Relaxed structures: Ca7In3O2

One point defect at a time was put into Ca7In3O2: O vacancy; In vacancy (next to 10 Ca and 2 In). The perfect cell has 24 atoms. Its lattice was held, and the atoms relaxed.

A neutral O vacancy in Ca7In3O2 (Cmmm), 24-atom cell, relaxed in r2SCAN (VASP):
23
Lattice="-4.8136 0 4.9379 4.8136 0 4.9379 2.4068 11.9663 0" pbc="T T T"
Ca 0 2.399 2.386
In -2.407 0.001 2.469
In 2.407 0.001 2.468
In 2.406 4.951 2.469
In 0 7.052 2.465
Ca 2.407 9.539 2.461
Ca -2.459 2.403 4.938
Ca 2.459 2.392 4.938
O 4.814 2.469 4.938
Ca 4.811 4.847 4.938
Ca 0.002 4.926 4.938
Ca -2.431 7.168 4.938
Ca 2.43 7.171 4.938
O -2.407 9.503 4.938
Ca -0.005 9.533 4.938
O 2.408 9.496 4.938
Ca 4.819 9.559 4.938
Ca -2.398 11.918 4.938
Ca 2.398 11.868 4.938
In 2.406 4.951 7.406
In 0 7.052 7.411
Ca 2.407 9.539 7.415
Ca 0 2.399 7.49

A neutral O vacancy in Ca7In3O2 (Cmmm), 24-atom cell, relaxed in PBEsol (VASP) (doubtful: it relaxed to a cell whose proportions differ from the given one's by over 8%):
23
Lattice="-4.7712 0 4.8889 4.7712 0 4.8889 2.3856 11.8392 0" pbc="T T T"
In -2.385 0.006 2.445
In 2.386 0.006 2.444
Ca 0 2.381 2.363
In 2.384 4.885 2.445
In 0 6.984 2.44
Ca 2.386 9.432 2.436
Ca -2.44 2.381 4.889
Ca 2.44 2.37 4.889
O 4.772 2.444 4.889
Ca 4.768 4.8 4.889
Ca 0.003 4.876 4.889
Ca -2.408 7.086 4.889
Ca 2.408 7.09 4.889
O -2.386 9.402 4.889
Ca -0.006 9.428 4.889
O 2.386 9.395 4.889
Ca 4.777 9.454 4.889
Ca 2.376 11.74 4.889
Ca -2.377 11.793 4.889
In 2.384 4.885 7.333
In 0 6.984 7.338
Ca 2.386 9.432 7.342
Ca 0 2.381 7.414

A neutral In vacancy (next to 10 Ca and 2 In) in Ca7In3O2 (Cmmm), 24-atom cell, relaxed in r2SCAN (VASP):
23
Lattice="-4.8136 0 4.9379 4.8136 0 4.9379 2.4068 11.9663 0" pbc="T T T"
Ca 0 0.03 0.019
In -2.401 0.001 2.469
Ca 0.002 2.416 2.469
In 2.373 4.9 2.469
In 0.002 7.003 2.469
Ca 2.325 9.626 2.469
Ca 4.814 4.77 4.848
Ca 0 0.03 4.919
Ca -2.408 2.4 4.924
O 4.812 2.433 4.912
Ca -2.406 7.151 4.936
Ca 2.407 7.151 4.94
O -2.406 9.485 4.938
O 2.408 9.485 4.938
Ca 0.001 9.666 4.946
Ca 4.815 9.666 4.93
O -0.002 2.433 4.964
Ca 2.406 2.4 4.951
Ca 0 4.77 5.028
Ca -0.012 2.316 7.407
In 2.447 4.92 7.407
Ca 2.488 9.645 7.407
In -0.007 11.908 7.407

A neutral In vacancy (next to 10 Ca and 2 In) in Ca7In3O2 (Cmmm), 24-atom cell, relaxed in PBEsol (VASP) (doubtful: it relaxed to a cell whose proportions differ from the given one's by over 8%):
23
Lattice="-4.7712 0 4.8889 4.7712 0 4.8889 2.3856 11.8392 0" pbc="T T T"
Ca 0 0.028 0.02
In -2.378 0.003 2.444
Ca 0.005 2.4 2.444
In 2.349 4.847 2.444
In 0.002 6.936 2.444
Ca 2.305 9.514 2.444
Ca 4.771 4.724 4.796
Ca 0 0.028 4.869
Ca -2.386 2.377 4.875
O -0.001 2.409 4.913
Ca 2.385 2.377 4.903
O 4.77 2.409 4.865
Ca -2.386 7.074 4.884
Ca 2.385 7.074 4.894
O -2.386 9.384 4.888
O 2.385 9.384 4.89
Ca 0 9.554 4.901
Ca 4.771 9.554 4.876
Ca 0 4.724 4.982
Ca -0.012 2.299 7.333
In 2.431 4.853 7.333
Ca 2.465 9.537 7.333
In -0.008 11.79 7.333
